Relaxed structures from a DFT study of EtOH adsorbed on bare α-quartz SiO2(0001), closed by siloxane bridges

They can include metastable forms and reference structures, such as a clean host or a free molecule. Learned potentials proposed many of the starting structures, and made any amorphous part.

A slab (C2H20O78Si35), relaxed in r2SCAN+rVV10 with the first 56 atoms held:
135
Lattice="12.8783 0 0 -6.4392 11.153 0 0 0 29" pbc="T T F"
O 4.898 0.035 5
H 0.004 0.703 5.009
O 0.299 1.628 5
H 8.283 2.296 5.009
O 8.578 3.221 5
H 3.683 3.89 5.009
O 3.978 4.815 5
H -0.916 5.483 5.009
O -0.621 6.408 5
H 7.363 7.076 5.009
O 7.658 8.001 5
H 2.764 8.669 5.009
O 3.058 9.595 5
H -1.836 10.263 5.009
H 6.634 0.006 5.192
H 2.035 1.599 5.192
H 10.314 3.192 5.192
H 5.714 4.786 5.192
H 1.115 6.379 5.192
H -3.485 7.972 5.192
H 4.794 9.565 5.192
O 7.541 0.274 5.441
O 2.942 1.867 5.441
O -1.658 3.46 5.441
O 6.621 5.053 5.441
O 2.022 6.647 5.441
O -2.578 8.24 5.441
O 5.701 9.833 5.441
Si 4.106 0.968 6.098
Si -0.493 2.562 6.098
Si 7.786 4.155 6.098
Si 3.187 5.748 6.098
Si -1.413 7.341 6.098
Si 6.866 8.935 6.098
Si 2.267 10.528 6.098
O 9.677 0.513 6.697
O 5.077 2.107 6.697
O 0.478 3.7 6.697
O 8.757 5.293 6.697
O 4.157 6.887 6.697
O -0.442 8.48 6.697
O -5.042 10.073 6.697
O -0.869 1.538 7.291
O 7.41 3.131 7.291
O 2.81 4.724 7.291
O -1.789 6.317 7.291
O 6.49 7.911 7.291
O 1.891 9.504 7.291
O -2.709 11.097 7.291
Si 10.744 0.739 7.89
Si 6.144 2.333 7.89
Si 1.545 3.926 7.89
Si -3.054 5.519 7.89
Si 5.224 7.113 7.89
Si 0.625 8.706 7.89
Si -3.974 10.299 7.89
O 6.542 0.881 8.46
O 1.947 2.473 8.454
O 10.221 4.066 8.458
O 5.622 5.661 8.458
O 1.032 7.254 8.454
O -3.576 8.846 8.456
O 4.706 10.44 8.458
O 10.148 1.573 9.131
O 5.553 3.168 9.134
O 0.955 4.761 9.134
O -3.644 6.355 9.134
O 4.634 7.948 9.134
O 0.035 9.54 9.134
O -4.565 11.133 9.133
Si 1.863 1.48 9.714
Si 10.136 3.072 9.719
Si 5.54 4.668 9.72
Si 0.944 6.263 9.716
Si -3.658 7.855 9.719
Si 4.622 9.448 9.72
Si 0.022 11.04 9.72
O 7.704 0.242 10.692
O 0.551 1.586 10.662
O 3.108 1.834 10.683
O 8.824 3.179 10.669
O -1.499 3.421 10.69
O 4.227 4.771 10.67
O 6.781 5.024 10.692
O -0.371 6.383 10.658
O 2.187 6.61 10.69
O 7.907 7.957 10.669
O -2.417 8.216 10.689
O 3.31 9.552 10.67
O 5.866 9.803 10.69
O -1.29 11.144 10.671
Si 7.832 0.319 12.307
Si 0.502 1.431 12.285
Si 3.235 1.909 12.296
Si 8.787 3.029 12.295
Si -1.368 3.504 12.307
Si 4.185 4.62 12.294
Si 6.909 5.097 12.307
Si -0.414 6.216 12.282
Si 2.309 6.691 12.306
Si 7.866 7.805 12.295
Si -2.29 8.282 12.305
Si 3.268 9.398 12.296
Si 5.992 9.877 12.305
Si -1.332 10.989 12.296
O 8.862 1.477 12.709
O 4.259 3.068 12.709
O -0.321 4.66 12.67
O 7.94 6.254 12.71
O 3.343 7.846 12.708
O -1.259 9.439 12.712
O -5.852 11.035 12.705
O -0.842 2.084 12.849
O -1.764 6.862 12.846
O 3.758 0.495 12.854
O 6.376 0.596 12.937
O 1.776 2.198 12.922
O 7.438 3.681 12.856
O 10.057 3.79 12.933
O 2.834 5.27 12.858
O 5.454 5.377 12.937
O 0.855 6.973 12.93
O 6.52 8.462 12.856
O -3.743 8.563 12.936
O 1.921 10.055 12.856
O 4.539 10.156 12.936
H 1.077 3.822 14.487
O 0.579 3.776 15.31
H 3.136 2.795 15.416
H 0.861 1.727 15.529
C 1.074 2.67 16.052
C 2.557 2.783 16.343
H 2.903 1.935 16.939
H 2.771 3.703 16.888
H 0.5 2.661 16.981

A slab (C2H20O78Si35), relaxed in r2SCAN+rVV10 with the first 56 atoms held:
135
Lattice="12.8783 0 0 -6.4392 11.153 0 0 0 29" pbc="T T F"
O 4.898 0.035 5
H 0.004 0.703 5.009
O 0.299 1.628 5
H 8.283 2.296 5.009
O 8.578 3.221 5
H 3.683 3.89 5.009
O 3.978 4.815 5
H -0.916 5.483 5.009
O -0.621 6.408 5
H 7.363 7.076 5.009
O 7.658 8.001 5
H 2.764 8.669 5.009
O 3.058 9.595 5
H -1.836 10.263 5.009
H 6.634 0.006 5.192
H 2.035 1.599 5.192
H 10.314 3.192 5.192
H 5.714 4.786 5.192
H 1.115 6.379 5.192
H -3.485 7.972 5.192
H 4.794 9.565 5.192
O 7.541 0.274 5.441
O 2.942 1.867 5.441
O -1.658 3.46 5.441
O 6.621 5.053 5.441
O 2.022 6.647 5.441
O -2.578 8.24 5.441
O 5.701 9.833 5.441
Si 4.106 0.968 6.098
Si -0.493 2.562 6.098
Si 7.786 4.155 6.098
Si 3.187 5.748 6.098
Si -1.413 7.341 6.098
Si 6.866 8.935 6.098
Si 2.267 10.528 6.098
O 9.677 0.513 6.697
O 5.077 2.107 6.697
O 0.478 3.7 6.697
O 8.757 5.293 6.697
O 4.157 6.887 6.697
O -0.442 8.48 6.697
O -5.042 10.073 6.697
O -0.869 1.538 7.291
O 7.41 3.131 7.291
O 2.81 4.724 7.291
O -1.789 6.317 7.291
O 6.49 7.911 7.291
O 1.891 9.504 7.291
O -2.709 11.097 7.291
Si 10.744 0.739 7.89
Si 6.144 2.333 7.89
Si 1.545 3.926 7.89
Si -3.054 5.519 7.89
Si 5.224 7.113 7.89
Si 0.625 8.706 7.89
Si -3.974 10.299 7.89
O 6.544 0.88 8.456
O 1.945 2.474 8.459
O 10.23 4.067 8.454
O 5.618 5.657 8.453
O 1.027 7.255 8.46
O -3.576 8.846 8.458
O 4.704 10.441 8.46
O 10.153 1.576 9.133
O 5.556 3.167 9.136
O 0.954 4.762 9.133
O -3.644 6.353 9.134
O 4.636 7.947 9.136
O 0.027 9.539 9.13
O -4.561 11.136 9.135
Si 1.863 1.482 9.721
Si 10.143 3.076 9.716
Si 5.539 4.668 9.716
Si 0.943 6.261 9.72
Si -3.656 7.854 9.719
Si 4.622 9.447 9.722
Si 0.018 11.039 9.715
O 7.701 0.23 10.686
O 0.551 1.586 10.671
O 3.105 1.843 10.693
O 8.827 3.193 10.659
O -1.495 3.428 10.691
O 4.229 4.767 10.669
O 6.783 5.035 10.681
O -0.369 6.366 10.67
O 2.187 6.612 10.692
O 7.911 7.957 10.671
O -2.413 8.21 10.689
O 3.311 9.55 10.672
O 5.867 9.801 10.692
O -1.297 11.148 10.662
Si 7.835 0.315 12.302
Si 0.505 1.434 12.297
Si 3.229 1.913 12.309
Si 8.787 3.023 12.283
Si -1.372 3.505 12.307
Si 4.186 4.618 12.293
Si 6.912 5.102 12.294
Si -0.413 6.213 12.295
Si 2.312 6.691 12.307
Si 7.87 7.806 12.296
Si -2.284 8.288 12.304
Si 3.266 9.399 12.298
Si 5.991 9.877 12.308
Si -1.334 10.996 12.286
O 8.876 1.47 12.675
O 4.265 3.067 12.718
O -0.341 4.662 12.71
O 7.945 6.253 12.71
O 3.344 7.846 12.711
O -1.252 9.446 12.702
O -5.857 11.035 12.711
O 7.43 3.675 12.835
O 3.761 0.497 12.856
O 6.376 0.613 12.918
O -0.842 2.09 12.857
O 1.776 2.192 12.938
O 10.05 3.788 12.931
O 2.842 5.274 12.857
O 5.46 5.375 12.932
O -1.758 6.872 12.856
O 0.859 6.969 12.937
O 6.523 8.461 12.858
O -3.738 8.565 12.935
O 1.917 10.052 12.856
O 4.538 10.155 12.938
H 6.627 2.207 14.621
O 7.168 2.027 15.397
H 8.049 3.911 15.49
H 5.56 4.24 15.466
C 7.384 3.26 16.075
C 6.089 3.981 16.387
H 6.28 4.909 16.93
H 7.912 2.998 16.994
H 5.435 3.352 16.993

A slab (C2H20O78Si35), relaxed in r2SCAN+rVV10 with the first 56 atoms held:
135
Lattice="12.8783 0 0 -6.4392 11.153 0 0 0 29" pbc="T T F"
O 4.898 0.035 5
H 0.004 0.703 5.009
O 0.299 1.628 5
H 8.283 2.296 5.009
O 8.578 3.221 5
H 3.683 3.89 5.009
O 3.978 4.815 5
H -0.916 5.483 5.009
O -0.621 6.408 5
H 7.363 7.076 5.009
O 7.658 8.001 5
H 2.764 8.669 5.009
O 3.058 9.595 5
H -1.836 10.263 5.009
H 6.634 0.006 5.192
H 2.035 1.599 5.192
H 10.314 3.192 5.192
H 5.714 4.786 5.192
H 1.115 6.379 5.192
H -3.485 7.972 5.192
H 4.794 9.565 5.192
O 7.541 0.274 5.441
O 2.942 1.867 5.441
O -1.658 3.46 5.441
O 6.621 5.053 5.441
O 2.022 6.647 5.441
O -2.578 8.24 5.441
O 5.701 9.833 5.441
Si 4.106 0.968 6.098
Si -0.493 2.562 6.098
Si 7.786 4.155 6.098
Si 3.187 5.748 6.098
Si -1.413 7.341 6.098
Si 6.866 8.935 6.098
Si 2.267 10.528 6.098
O 9.677 0.513 6.697
O 5.077 2.107 6.697
O 0.478 3.7 6.697
O 8.757 5.293 6.697
O 4.157 6.887 6.697
O -0.442 8.48 6.697
O -5.042 10.073 6.697
O -0.869 1.538 7.291
O 7.41 3.131 7.291
O 2.81 4.724 7.291
O -1.789 6.317 7.291
O 6.49 7.911 7.291
O 1.891 9.504 7.291
O -2.709 11.097 7.291
Si 10.744 0.739 7.89
Si 6.144 2.333 7.89
Si 1.545 3.926 7.89
Si -3.054 5.519 7.89
Si 5.224 7.113 7.89
Si 0.625 8.706 7.89
Si -3.974 10.299 7.89
O 6.544 0.881 8.457
O 1.946 2.474 8.458
O 10.223 4.066 8.458
O 5.624 5.659 8.454
O 1.022 7.252 8.455
O -3.573 8.846 8.454
O 4.705 10.439 8.455
O 10.153 1.574 9.134
O 5.553 3.167 9.134
O 0.949 4.759 9.132
O -3.643 6.354 9.134
O 4.636 7.947 9.135
O 0.036 9.541 9.134
O -4.561 11.135 9.135
Si 1.864 1.482 9.72
Si 10.141 3.074 9.719
Si 5.542 4.668 9.715
Si 0.936 6.259 9.715
Si -3.655 7.855 9.716
Si 4.623 9.449 9.719
Si 0.023 11.041 9.719
O 7.705 0.244 10.69
O 0.553 1.587 10.671
O 3.108 1.841 10.69
O 8.828 3.179 10.669
O -1.494 3.428 10.69
O 4.229 4.776 10.665
O 6.784 5.023 10.686
O -0.374 6.367 10.666
O 2.182 6.608 10.683
O 7.909 7.96 10.663
O -2.413 8.212 10.688
O 3.309 9.555 10.665
O 5.866 9.806 10.689
O -1.29 11.147 10.668
Si 7.832 0.316 12.305
Si 0.51 1.432 12.296
Si 3.233 1.915 12.306
Si 8.786 3.025 12.294
Si -1.367 3.504 12.305
Si 4.186 4.623 12.288
Si 6.916 5.1 12.299
Si -0.416 6.215 12.292
Si 2.309 6.693 12.296
Si 7.867 7.809 12.288
Si -2.289 8.288 12.303
Si 3.269 9.403 12.292
Si 5.989 9.881 12.306
Si -1.332 10.995 12.294
O 8.861 1.474 12.709
O 4.265 3.075 12.709
O -0.338 4.664 12.707
O 7.944 6.258 12.704
O 3.349 7.846 12.69
O -1.257 9.443 12.708
O -5.851 11.033 12.708
O 6.511 8.454 12.841
O 3.762 0.5 12.856
O 6.378 0.599 12.935
O -0.837 2.089 12.856
O 1.78 2.194 12.935
O 7.437 3.684 12.853
O 10.056 3.784 12.934
O 2.845 5.282 12.857
O 5.458 5.391 12.928
O -1.761 6.871 12.854
O 0.857 6.974 12.93
O -3.744 8.57 12.929
O 1.918 10.051 12.852
O 4.535 10.168 12.927
H 5.123 7.269 14.472
O 4.966 7.702 15.317
H 3.002 7.014 15.364
H 4.502 4.992 15.47
C 3.914 7.011 15.979
C 4.288 5.591 16.357
H 3.472 5.108 16.899
H 3.699 7.598 16.874
H 5.177 5.588 16.989

A slab (C2H20O78Si35), relaxed in r2SCAN+rVV10 with the first 56 atoms held:
135
Lattice="12.8783 0 0 -6.4392 11.153 0 0 0 29" pbc="T T F"
O 4.898 0.035 5
H 0.004 0.703 5.009
O 0.299 1.628 5
H 8.283 2.296 5.009
O 8.578 3.221 5
H 3.683 3.89 5.009
O 3.978 4.815 5
H -0.916 5.483 5.009
O -0.621 6.408 5
H 7.363 7.076 5.009
O 7.658 8.001 5
H 2.764 8.669 5.009
O 3.058 9.595 5
H -1.836 10.263 5.009
H 6.634 0.006 5.192
H 2.035 1.599 5.192
H 10.314 3.192 5.192
H 5.714 4.786 5.192
H 1.115 6.379 5.192
H -3.485 7.972 5.192
H 4.794 9.565 5.192
O 7.541 0.274 5.441
O 2.942 1.867 5.441
O -1.658 3.46 5.441
O 6.621 5.053 5.441
O 2.022 6.647 5.441
O -2.578 8.24 5.441
O 5.701 9.833 5.441
Si 4.106 0.968 6.098
Si -0.493 2.562 6.098
Si 7.786 4.155 6.098
Si 3.187 5.748 6.098
Si -1.413 7.341 6.098
Si 6.866 8.935 6.098
Si 2.267 10.528 6.098
O 9.677 0.513 6.697
O 5.077 2.107 6.697
O 0.478 3.7 6.697
O 8.757 5.293 6.697
O 4.157 6.887 6.697
O -0.442 8.48 6.697
O -5.042 10.073 6.697
O -0.869 1.538 7.291
O 7.41 3.131 7.291
O 2.81 4.724 7.291
O -1.789 6.317 7.291
O 6.49 7.911 7.291
O 1.891 9.504 7.291
O -2.709 11.097 7.291
Si 10.744 0.739 7.89
Si 6.144 2.333 7.89
Si 1.545 3.926 7.89
Si -3.054 5.519 7.89
Si 5.224 7.113 7.89
Si 0.625 8.706 7.89
Si -3.974 10.299 7.89
O 6.543 0.881 8.46
O 1.944 2.473 8.455
O 10.225 4.067 8.459
O 5.629 5.661 8.454
O 1.019 7.25 8.452
O -3.572 8.848 8.46
O 4.704 10.44 8.458
O 10.156 1.575 9.135
O 5.554 3.17 9.133
O 0.957 4.76 9.136
O -3.645 6.355 9.133
O 4.635 7.947 9.135
O 0.038 9.54 9.135
O -4.573 11.132 9.13
Si 1.858 1.479 9.715
Si 10.142 3.075 9.721
Si 5.543 4.67 9.716
Si 0.941 6.261 9.715
Si -3.656 7.854 9.72
Si 4.623 9.447 9.72
Si 0.024 11.041 9.721
O 7.707 0.242 10.691
O 0.545 1.589 10.664
O 3.102 1.823 10.685
O 8.83 3.18 10.671
O -1.494 3.433 10.693
O 4.229 4.785 10.661
O 6.785 5.022 10.691
O -0.37 6.361 10.668
O 2.184 6.63 10.681
O 7.91 7.959 10.67
O -2.412 8.205 10.691
O 3.312 9.552 10.671
O 5.867 9.804 10.689
O -1.288 11.143 10.672
Si 7.832 0.317 12.307
Si 0.508 1.436 12.288
Si 3.239 1.907 12.3
Si 8.784 3.027 12.296
Si -1.369 3.506 12.308
Si 4.188 4.616 12.285
Si 6.907 5.098 12.307
Si -0.412 6.212 12.293
Si 2.314 6.694 12.294
Si 7.867 7.806 12.296
Si -2.286 8.283 12.307
Si 3.271 9.399 12.296
Si 5.996 9.881 12.305
Si -1.332 10.99 12.297
O 8.863 1.476 12.71
O 4.278 3.062 12.676
O -0.333 4.66 12.715
O 7.939 6.255 12.71
O 3.346 7.845 12.709
O -1.254 9.438 12.71
O -5.851 11.039 12.704
O 2.829 5.266 12.831
O 3.757 0.49 12.854
O 6.378 0.595 12.937
O -0.835 2.092 12.858
O 1.78 2.205 12.92
O 7.438 3.683 12.857
O 10.056 3.785 12.938
O 5.451 5.381 12.932
O -1.757 6.866 12.857
O 0.861 6.968 12.933
O 6.522 8.465 12.857
O -3.739 8.562 12.937
O 1.924 10.054 12.857
O 4.542 10.158 12.936
H 2.017 3.719 14.621
O 2.572 3.659 15.406
H 0.554 5.498 15.401
H 3.059 5.679 15.494
C 2.52 4.915 16.072
C 1.098 5.367 16.34
H 0.567 4.628 16.942
H 1.085 6.323 16.867
H 3.063 4.773 17.008
